Relaxed structures from a DFT study of SF6 adsorbed on bare MgO(100)

They can include metastable forms and reference structures, such as a clean host or a free molecule. Learned potentials proposed many of the starting structures, and made any amorphous part.

A slab (F6Mg48O48S), relaxed in r2SCAN+rVV10 with the first 32 atoms held:
103
Lattice="11.8655 0 0 0 11.8655 0 0 0 25" pbc="T T F"
O 1.464 1.476 5
O 4.431 1.476 5
O 7.397 1.476 5
O 10.364 1.476 5
Mg 2.948 2.96 5.04
Mg 5.915 2.96 5.04
Mg 8.881 2.96 5.04
Mg 11.847 2.96 5.04
O 1.464 4.442 5
O 4.431 4.442 5
O 7.397 4.442 5
O 10.364 4.442 5
Mg 2.948 5.926 5.04
Mg 5.915 5.926 5.04
Mg 8.881 5.926 5.04
Mg 11.847 5.926 5.04
O 1.464 7.408 5
O 4.431 7.408 5
O 7.397 7.408 5
O 10.364 7.408 5
Mg 2.948 8.892 5.04
Mg 5.915 8.892 5.04
Mg 8.881 8.892 5.04
Mg 11.847 8.892 5.04
O 1.464 10.375 5
O 4.431 10.375 5
O 7.397 10.375 5
O 10.364 10.375 5
Mg 2.948 11.859 5.04
Mg 5.915 11.859 5.04
Mg 8.881 11.859 5.04
Mg 11.847 11.859 5.04
Mg 1.465 1.476 7.12
Mg 4.431 1.476 7.12
Mg 7.398 1.476 7.121
Mg 10.363 1.476 7.121
O 2.948 2.959 7.121
O 5.913 2.96 7.12
O 8.88 2.96 7.12
O 11.848 2.96 7.119
Mg 1.465 4.443 7.12
Mg 4.431 4.442 7.12
Mg 7.398 4.442 7.121
Mg 10.364 4.442 7.121
O 2.948 5.926 7.121
O 5.915 5.926 7.121
O 8.881 5.926 7.121
O 11.847 5.926 7.121
Mg 1.464 7.409 7.121
Mg 4.431 7.409 7.121
Mg 7.398 7.409 7.121
Mg 10.364 7.409 7.121
O 2.948 8.892 7.121
O 5.915 8.892 7.121
O 8.881 8.892 7.121
O 11.847 8.892 7.121
Mg 1.465 10.375 7.12
Mg 4.431 10.375 7.12
Mg 7.398 10.376 7.121
Mg 10.364 10.376 7.121
O 2.948 11.858 7.121
O 5.913 11.858 7.12
O 8.88 11.857 7.121
O 11.848 11.857 7.119
O 1.465 1.476 9.242
O 4.43 1.476 9.242
O 7.394 1.476 9.235
O 10.367 1.476 9.23
Mg 2.948 2.959 9.201
Mg 5.915 2.958 9.199
Mg 8.881 2.958 9.203
Mg 11.847 2.958 9.197
O 1.465 4.442 9.242
O 4.431 4.442 9.242
O 7.398 4.442 9.243
O 10.364 4.442 9.243
Mg 2.948 5.926 9.201
Mg 5.915 5.925 9.201
Mg 8.881 5.925 9.202
Mg 11.847 5.925 9.201
O 1.465 7.409 9.242
O 4.431 7.409 9.242
O 7.398 7.409 9.242
O 10.364 7.409 9.242
Mg 2.948 8.892 9.201
Mg 5.915 8.892 9.201
Mg 8.881 8.892 9.201
Mg 11.847 8.892 9.201
O 1.465 10.375 9.241
O 4.431 10.375 9.241
O 7.397 10.375 9.242
O 10.365 10.375 9.242
Mg 2.948 11.858 9.201
Mg 5.915 11.859 9.199
Mg 8.881 11.859 9.205
Mg 11.847 11.859 9.197
F 8.918 0.266 11.796
F 8.957 2.508 11.883
F 10.782 1.334 12.394
S 9.294 1.342 12.896
F 7.8 1.347 13.384
F 9.623 0.182 13.903
F 9.662 2.407 13.99

A slab (F6Mg48O48S), relaxed in r2SCAN+rVV10 with the first 32 atoms held:
103
Lattice="11.8655 0 0 0 11.8655 0 0 0 25" pbc="T T F"
O 1.464 1.476 5
O 4.431 1.476 5
O 7.397 1.476 5
O 10.364 1.476 5
Mg 2.948 2.96 5.04
Mg 5.915 2.96 5.04
Mg 8.881 2.96 5.04
Mg 11.847 2.96 5.04
O 1.464 4.442 5
O 4.431 4.442 5
O 7.397 4.442 5
O 10.364 4.442 5
Mg 2.948 5.926 5.04
Mg 5.915 5.926 5.04
Mg 8.881 5.926 5.04
Mg 11.847 5.926 5.04
O 1.464 7.408 5
O 4.431 7.408 5
O 7.397 7.408 5
O 10.364 7.408 5
Mg 2.948 8.892 5.04
Mg 5.915 8.892 5.04
Mg 8.881 8.892 5.04
Mg 11.847 8.892 5.04
O 1.464 10.375 5
O 4.431 10.375 5
O 7.397 10.375 5
O 10.364 10.375 5
Mg 2.948 11.859 5.04
Mg 5.915 11.859 5.04
Mg 8.881 11.859 5.04
Mg 11.847 11.859 5.04
Mg 1.464 1.476 7.121
Mg 4.431 1.476 7.12
Mg 7.397 1.476 7.121
Mg 10.364 1.476 7.121
O 2.949 2.96 7.119
O 5.914 2.959 7.121
O 8.88 2.96 7.12
O 11.846 2.961 7.119
Mg 1.464 4.442 7.12
Mg 4.431 4.443 7.12
Mg 7.397 4.442 7.121
Mg 10.364 4.443 7.12
O 2.948 5.926 7.121
O 5.914 5.926 7.121
O 8.881 5.926 7.121
O 11.847 5.926 7.121
Mg 1.465 7.409 7.121
Mg 4.431 7.409 7.12
Mg 7.397 7.409 7.121
Mg 10.364 7.409 7.121
O 2.948 8.891 7.12
O 5.914 8.892 7.121
O 8.88 8.892 7.12
O 11.847 8.891 7.121
Mg 1.464 10.376 7.121
Mg 4.431 10.375 7.12
Mg 7.397 10.375 7.121
Mg 10.364 10.376 7.121
O 2.949 11.858 7.119
O 5.914 11.858 7.121
O 8.88 11.858 7.121
O 11.846 11.858 7.121
O 1.465 1.477 9.23
O 4.43 1.476 9.243
O 7.397 1.476 9.242
O 10.362 1.478 9.24
Mg 2.947 2.958 9.197
Mg 5.914 2.959 9.201
Mg 8.881 2.959 9.2
Mg 11.847 2.959 9.198
O 1.464 4.442 9.243
O 4.431 4.442 9.242
O 7.397 4.443 9.242
O 10.364 4.443 9.242
Mg 2.948 5.925 9.201
Mg 5.914 5.926 9.201
Mg 8.881 5.926 9.201
Mg 11.847 5.926 9.201
O 1.465 7.408 9.242
O 4.431 7.409 9.242
O 7.397 7.409 9.242
O 10.364 7.409 9.242
Mg 2.948 8.892 9.2
Mg 5.914 8.892 9.201
Mg 8.881 8.893 9.201
Mg 11.848 8.893 9.2
O 1.467 10.373 9.239
O 4.431 10.375 9.242
O 7.397 10.375 9.242
O 10.363 10.375 9.241
Mg 2.947 11.858 9.199
Mg 5.914 11.858 9.201
Mg 8.881 11.859 9.2
Mg 11.847 11.859 9.208
F 11.854 11.852 11.736
F 2.141 0.447 12.133
F 0.624 2.077 12.207
S 0.794 0.682 12.913
F 0.958 11.148 13.609
F 11.31 0.909 13.685
F 1.588 1.365 14.083

A slab (F6Mg48O48S), relaxed in r2SCAN+rVV10 with the first 32 atoms held:
103
Lattice="11.8655 0 0 0 11.8655 0 0 0 25" pbc="T T F"
O 1.464 1.476 5
O 4.431 1.476 5
O 7.397 1.476 5
O 10.364 1.476 5
Mg 2.948 2.96 5.04
Mg 5.915 2.96 5.04
Mg 8.881 2.96 5.04
Mg 11.847 2.96 5.04
O 1.464 4.442 5
O 4.431 4.442 5
O 7.397 4.442 5
O 10.364 4.442 5
Mg 2.948 5.926 5.04
Mg 5.915 5.926 5.04
Mg 8.881 5.926 5.04
Mg 11.847 5.926 5.04
O 1.464 7.408 5
O 4.431 7.408 5
O 7.397 7.408 5
O 10.364 7.408 5
Mg 2.948 8.892 5.04
Mg 5.915 8.892 5.04
Mg 8.881 8.892 5.04
Mg 11.847 8.892 5.04
O 1.464 10.375 5
O 4.431 10.375 5
O 7.397 10.375 5
O 10.364 10.375 5
Mg 2.948 11.859 5.04
Mg 5.915 11.859 5.04
Mg 8.881 11.859 5.04
Mg 11.847 11.859 5.04
Mg 1.464 1.476 7.121
Mg 4.431 1.476 7.119
Mg 7.397 1.476 7.12
Mg 10.364 1.476 7.121
O 2.949 2.96 7.119
O 5.914 2.959 7.121
O 8.88 2.96 7.12
O 11.847 2.961 7.12
Mg 1.464 4.442 7.121
Mg 4.431 4.443 7.12
Mg 7.398 4.442 7.12
Mg 10.364 4.442 7.121
O 2.948 5.926 7.121
O 5.914 5.926 7.121
O 8.881 5.926 7.121
O 11.847 5.926 7.121
Mg 1.465 7.409 7.121
Mg 4.431 7.409 7.12
Mg 7.398 7.409 7.121
Mg 10.364 7.409 7.121
O 2.948 8.892 7.121
O 5.914 8.892 7.121
O 8.881 8.892 7.121
O 11.847 8.892 7.121
Mg 1.464 10.376 7.12
Mg 4.431 10.375 7.12
Mg 7.398 10.375 7.12
Mg 10.364 10.376 7.121
O 2.949 11.857 7.119
O 5.914 11.858 7.121
O 8.88 11.858 7.12
O 11.847 11.857 7.121
O 1.467 1.476 9.23
O 4.431 1.476 9.242
O 7.397 1.476 9.242
O 10.36 1.476 9.235
Mg 2.947 2.958 9.197
Mg 5.914 2.959 9.201
Mg 8.881 2.958 9.199
Mg 11.847 2.958 9.203
O 1.465 4.442 9.243
O 4.431 4.442 9.242
O 7.397 4.442 9.242
O 10.364 4.442 9.243
Mg 2.948 5.925 9.201
Mg 5.914 5.926 9.201
Mg 8.881 5.925 9.201
Mg 11.847 5.925 9.202
O 1.465 7.409 9.242
O 4.431 7.409 9.242
O 7.397 7.409 9.242
O 10.364 7.409 9.242
Mg 2.948 8.892 9.201
Mg 5.914 8.892 9.201
Mg 8.881 8.892 9.201
Mg 11.847 8.892 9.201
O 1.466 10.375 9.242
O 4.431 10.375 9.241
O 7.397 10.375 9.241
O 10.364 10.375 9.242
Mg 2.948 11.859 9.197
Mg 5.914 11.858 9.201
Mg 8.881 11.859 9.199
Mg 11.847 11.86 9.205
F 0.002 0.285 11.807
F 0.056 2.527 11.87
F 1.873 1.347 12.394
S 0.385 1.369 12.895
F 10.757 1.391 13.383
F 0.706 0.218 13.915
F 0.76 2.444 13.978

A slab (F6Mg48O48S), relaxed in r2SCAN+rVV10 with the first 32 atoms held:
103
Lattice="11.8655 0 0 0 11.8655 0 0 0 25" pbc="T T F"
O 1.464 1.476 5
O 4.431 1.476 5
O 7.397 1.476 5
O 10.364 1.476 5
Mg 2.948 2.96 5.04
Mg 5.915 2.96 5.04
Mg 8.881 2.96 5.04
Mg 11.847 2.96 5.04
O 1.464 4.442 5
O 4.431 4.442 5
O 7.397 4.442 5
O 10.364 4.442 5
Mg 2.948 5.926 5.04
Mg 5.915 5.926 5.04
Mg 8.881 5.926 5.04
Mg 11.847 5.926 5.04
O 1.464 7.408 5
O 4.431 7.408 5
O 7.397 7.408 5
O 10.364 7.408 5
Mg 2.948 8.892 5.04
Mg 5.915 8.892 5.04
Mg 8.881 8.892 5.04
Mg 11.847 8.892 5.04
O 1.464 10.375 5
O 4.431 10.375 5
O 7.397 10.375 5
O 10.364 10.375 5
Mg 2.948 11.859 5.04
Mg 5.915 11.859 5.04
Mg 8.881 11.859 5.04
Mg 11.847 11.859 5.04
Mg 1.465 1.476 7.121
Mg 4.431 1.476 7.12
Mg 7.397 1.476 7.121
Mg 10.364 1.476 7.121
O 2.949 2.961 7.119
O 5.915 2.959 7.121
O 8.88 2.959 7.121
O 11.846 2.961 7.119
Mg 1.465 4.442 7.12
Mg 4.431 4.443 7.12
Mg 7.397 4.442 7.121
Mg 10.364 4.443 7.12
O 2.948 5.926 7.121
O 5.914 5.926 7.121
O 8.881 5.926 7.121
O 11.847 5.926 7.121
Mg 1.465 7.409 7.12
Mg 4.431 7.409 7.12
Mg 7.397 7.409 7.121
Mg 10.364 7.409 7.121
O 2.949 8.891 7.12
O 5.914 8.892 7.121
O 8.881 8.892 7.121
O 11.846 8.891 7.12
Mg 1.465 10.375 7.121
Mg 4.431 10.376 7.121
Mg 7.397 10.375 7.121
Mg 10.364 10.376 7.121
O 2.949 11.858 7.12
O 5.915 11.858 7.121
O 8.88 11.858 7.121
O 11.846 11.858 7.12
O 1.465 1.479 9.23
O 4.431 1.477 9.242
O 7.397 1.476 9.242
O 10.364 1.477 9.243
Mg 2.947 2.959 9.197
Mg 5.914 2.959 9.201
Mg 8.881 2.959 9.201
Mg 11.848 2.959 9.197
O 1.465 4.442 9.243
O 4.431 4.443 9.242
O 7.397 4.443 9.242
O 10.364 4.443 9.242
Mg 2.948 5.926 9.201
Mg 5.914 5.926 9.201
Mg 8.881 5.926 9.201
Mg 11.847 5.926 9.201
O 1.465 7.408 9.242
O 4.431 7.409 9.242
O 7.397 7.409 9.242
O 10.364 7.409 9.242
Mg 2.947 8.892 9.199
Mg 5.914 8.892 9.201
Mg 8.881 8.892 9.201
Mg 11.848 8.892 9.199
O 1.464 10.372 9.235
O 4.431 10.375 9.242
O 7.397 10.375 9.242
O 10.364 10.375 9.243
Mg 2.947 11.858 9.204
Mg 5.914 11.859 9.201
Mg 8.881 11.858 9.201
Mg 11.848 11.858 9.204
F 2.634 0.024 11.819
F 0.391 0.061 11.863
F 1.554 1.888 12.392
S 1.538 0.401 12.897
F 1.524 10.775 13.389
F 2.678 0.734 13.926
F 0.452 0.771 13.97

A slab (F6Mg48O48S), relaxed in r2SCAN+rVV10 with the first 32 atoms held:
103
Lattice="11.8655 0 0 0 11.8655 0 0 0 25" pbc="T T F"
O 1.464 1.476 5
O 4.431 1.476 5
O 7.397 1.476 5
O 10.364 1.476 5
Mg 2.948 2.96 5.04
Mg 5.915 2.96 5.04
Mg 8.881 2.96 5.04
Mg 11.847 2.96 5.04
O 1.464 4.442 5
O 4.431 4.442 5
O 7.397 4.442 5
O 10.364 4.442 5
Mg 2.948 5.926 5.04
Mg 5.915 5.926 5.04
Mg 8.881 5.926 5.04
Mg 11.847 5.926 5.04
O 1.464 7.408 5
O 4.431 7.408 5
O 7.397 7.408 5
O 10.364 7.408 5
Mg 2.948 8.892 5.04
Mg 5.915 8.892 5.04
Mg 8.881 8.892 5.04
Mg 11.847 8.892 5.04
O 1.464 10.375 5
O 4.431 10.375 5
O 7.397 10.375 5
O 10.364 10.375 5
Mg 2.948 11.859 5.04
Mg 5.915 11.859 5.04
Mg 8.881 11.859 5.04
Mg 11.847 11.859 5.04
Mg 1.464 1.476 7.121
Mg 4.431 1.476 7.12
Mg 7.397 1.476 7.12
Mg 10.364 1.476 7.121
O 2.949 2.96 7.12
O 5.914 2.959 7.121
O 8.88 2.96 7.119
O 11.847 2.96 7.12
Mg 1.464 4.442 7.121
Mg 4.431 4.442 7.12
Mg 7.397 4.442 7.12
Mg 10.364 4.442 7.121
O 2.948 5.926 7.121
O 5.914 5.926 7.121
O 8.881 5.926 7.121
O 11.847 5.925 7.121
Mg 1.464 7.409 7.121
Mg 4.431 7.409 7.12
Mg 7.397 7.409 7.121
Mg 10.364 7.409 7.121
O 2.948 8.892 7.12
O 5.914 8.892 7.12
O 8.88 8.891 7.12
O 11.847 8.891 7.121
Mg 1.464 10.376 7.121
Mg 4.431 10.375 7.12
Mg 7.397 10.375 7.12
Mg 10.364 10.376 7.121
O 2.949 11.858 7.12
O 5.914 11.858 7.121
O 8.879 11.858 7.119
O 11.847 11.857 7.121
O 1.468 1.477 9.235
O 4.432 1.476 9.242
O 7.398 1.476 9.242
O 10.361 1.476 9.231
Mg 2.948 2.958 9.199
Mg 5.914 2.959 9.201
Mg 8.881 2.958 9.197
Mg 11.847 2.958 9.202
O 1.464 4.442 9.243
O 4.431 4.442 9.241
O 7.397 4.442 9.241
O 10.364 4.442 9.243
Mg 2.948 5.925 9.201
Mg 5.914 5.925 9.201
Mg 8.881 5.925 9.201
Mg 11.847 5.925 9.201
O 1.464 7.409 9.242
O 4.431 7.409 9.241
O 7.397 7.409 9.242
O 10.364 7.408 9.242
Mg 2.948 8.892 9.2
Mg 5.914 8.892 9.2
Mg 8.881 8.892 9.2
Mg 11.847 8.892 9.201
O 1.465 10.375 9.242
O 4.431 10.375 9.241
O 7.397 10.375 9.241
O 10.363 10.374 9.241
Mg 2.947 11.859 9.199
Mg 5.914 11.858 9.201
Mg 8.881 11.859 9.197
Mg 11.847 11.859 9.206
F 11.834 0.186 11.778
F 11.745 2.422 11.92
F 9.94 1.199 12.379
S 11.421 1.226 12.899
F 1.043 1.25 13.407
F 11.105 0.034 13.873
F 11.017 2.255 14.015

A slab (F6Mg48O48S), relaxed in r2SCAN+rVV10 with the first 32 atoms held:
103
Lattice="11.8655 0 0 0 11.8655 0 0 0 25" pbc="T T F"
O 1.464 1.476 5
O 4.431 1.476 5
O 7.397 1.476 5
O 10.364 1.476 5
Mg 2.948 2.96 5.04
Mg 5.915 2.96 5.04
Mg 8.881 2.96 5.04
Mg 11.847 2.96 5.04
O 1.464 4.442 5
O 4.431 4.442 5
O 7.397 4.442 5
O 10.364 4.442 5
Mg 2.948 5.926 5.04
Mg 5.915 5.926 5.04
Mg 8.881 5.926 5.04
Mg 11.847 5.926 5.04
O 1.464 7.408 5
O 4.431 7.408 5
O 7.397 7.408 5
O 10.364 7.408 5
Mg 2.948 8.892 5.04
Mg 5.915 8.892 5.04
Mg 8.881 8.892 5.04
Mg 11.847 8.892 5.04
O 1.464 10.375 5
O 4.431 10.375 5
O 7.397 10.375 5
O 10.364 10.375 5
Mg 2.948 11.859 5.04
Mg 5.915 11.859 5.04
Mg 8.881 11.859 5.04
Mg 11.847 11.859 5.04
O 11.854 0 7.114
Mg 1.46 1.472 7.129
Mg 4.433 1.477 7.124
Mg 7.412 1.464 7.141
O 2.955 2.966 7.106
O 5.913 2.96 7.114
O 8.876 2.965 7.113
O 11.847 2.967 7.111
Mg 1.466 4.444 7.124
Mg 4.43 4.442 7.119
Mg 7.393 4.438 7.122
Mg 10.363 4.44 7.126
O 2.949 5.924 7.114
O 5.912 5.923 7.114
O 8.875 5.919 7.11
O 11.847 5.922 7.115
Mg 1.452 7.423 7.141
Mg 4.426 7.404 7.121
Mg 7.398 7.409 7.124
Mg 10.375 7.426 7.135
O 2.954 8.887 7.113
O 5.908 8.886 7.11
O 8.873 8.884 7.109
O 11.85 8.887 7.102
Mg 4.428 10.374 7.126
Mg 7.415 10.386 7.134
Mg 10.373 10.384 7.147
O 2.955 11.858 7.111
O 5.91 11.859 7.115
O 8.876 11.861 7.102
Mg 10.359 1.452 7.153
Mg 1.441 10.37 7.153
O 10.364 10.375 9.149
Mg 2.943 0 9.217
O 1.495 1.506 9.182
O 4.434 1.476 9.227
O 7.375 1.489 9.221
O 10.359 1.52 9.2
Mg 2.951 2.962 9.199
Mg 5.911 2.958 9.208
Mg 8.871 2.953 9.214
Mg 11.854 2.954 9.217
O 1.464 4.445 9.228
O 4.43 4.442 9.229
O 7.392 4.443 9.229
O 10.361 4.445 9.227
Mg 2.947 5.923 9.208
Mg 5.91 5.921 9.205
Mg 8.867 5.921 9.205
Mg 11.846 5.935 9.218
O 1.477 7.387 9.221
O 4.432 7.404 9.229
O 7.388 7.4 9.226
O 10.333 7.371 9.188
Mg 2.942 8.883 9.213
Mg 5.91 8.878 9.204
Mg 8.884 8.896 9.233
O 7.359 10.344 9.187
O 1.509 10.371 9.199
O 4.434 10.372 9.226
Mg 5.923 11.858 9.218
Mg 0.001 0.013 9.411
Mg 11.844 8.893 9.477
Mg 8.882 11.855 9.477
F 0.149 0.157 11.347
F 8.928 11.505 11.35
F 11.502 8.94 11.353
S 10.796 10.801 12.394
F 10.467 0.205 13.261
F 9.863 9.864 13.291
F 0.202 10.478 13.26

A slab (F6Mg48O48S, net moment 2 μB), relaxed in r2SCAN+rVV10 with the first 32 atoms held:
103
Lattice="11.8655 0 0 0 11.8655 0 0 0 25" pbc="T T F"
O 1.464 1.476 5
O 4.431 1.476 5
O 7.397 1.476 5
O 10.364 1.476 5
Mg 2.948 2.96 5.04
Mg 5.915 2.96 5.04
Mg 8.881 2.96 5.04
Mg 11.847 2.96 5.04
O 1.464 4.442 5
O 4.431 4.442 5
O 7.397 4.442 5
O 10.364 4.442 5
Mg 2.948 5.926 5.04
Mg 5.915 5.926 5.04
Mg 8.881 5.926 5.04
Mg 11.847 5.926 5.04
O 1.464 7.408 5
O 4.431 7.408 5
O 7.397 7.408 5
O 10.364 7.408 5
Mg 2.948 8.892 5.04
Mg 5.915 8.892 5.04
Mg 8.881 8.892 5.04
Mg 11.847 8.892 5.04
O 1.464 10.375 5
O 4.431 10.375 5
O 7.397 10.375 5
O 10.364 10.375 5
Mg 2.948 11.859 5.04
Mg 5.915 11.859 5.04
Mg 8.881 11.859 5.04
Mg 11.847 11.859 5.04
O 11.855 0.001 7.114
Mg 1.461 1.472 7.123
Mg 4.431 1.478 7.122
Mg 7.405 1.47 7.138
Mg 10.356 1.464 7.139
O 2.951 2.962 7.113
O 5.915 2.959 7.119
O 8.877 2.963 7.117
O 11.847 2.965 7.114
Mg 1.466 4.443 7.122
Mg 4.431 4.442 7.121
Mg 7.394 4.442 7.121
Mg 10.363 4.442 7.123
O 2.947 5.926 7.119
O 5.913 5.924 7.116
O 8.879 5.922 7.114
O 11.848 5.924 7.119
Mg 1.458 7.416 7.138
Mg 4.43 7.406 7.121
Mg 7.398 7.41 7.119
Mg 10.373 7.419 7.131
O 2.952 8.888 7.117
O 5.911 8.89 7.114
O 8.873 8.884 7.107
O 11.851 8.886 7.115
Mg 1.452 10.368 7.138
Mg 4.431 10.374 7.122
Mg 7.408 10.385 7.131
Mg 10.37 10.382 7.117
O 2.954 11.858 7.114
O 5.913 11.86 7.119
O 8.874 11.863 7.115
O 10.363 10.375 9.115
O 1.478 1.49 9.211
O 4.431 1.476 9.233
O 7.388 1.482 9.245
O 10.359 1.504 9.209
Mg 2.948 2.96 9.2
Mg 5.911 2.961 9.207
Mg 8.871 2.96 9.206
Mg 11.851 2.956 9.204
O 1.464 4.442 9.234
O 4.431 4.442 9.236
O 7.395 4.445 9.234
O 10.362 4.446 9.233
Mg 2.949 5.922 9.207
Mg 5.913 5.925 9.202
Mg 8.873 5.929 9.201
Mg 11.852 5.927 9.208
O 1.471 7.399 9.245
O 4.434 7.406 9.234
O 7.395 7.407 9.229
O 10.351 7.392 9.213
Mg 2.949 8.882 9.206
Mg 5.917 8.885 9.201
Mg 8.885 8.897 9.204
O 1.492 10.37 9.209
O 4.434 10.374 9.233
O 7.38 10.363 9.213
Mg 2.944 11.862 9.204
Mg 5.916 11.863 9.208
Mg 11.853 0 9.286
Mg 11.843 8.896 9.378
Mg 8.885 11.854 9.378
F 11.319 9.2 11.376
F 9.188 11.335 11.377
F 11.85 11.863 11.352
S 10.779 10.792 12.358
F 9.841 9.854 13.239
F 0.174 10.468 13.25
F 10.456 0.187 13.251
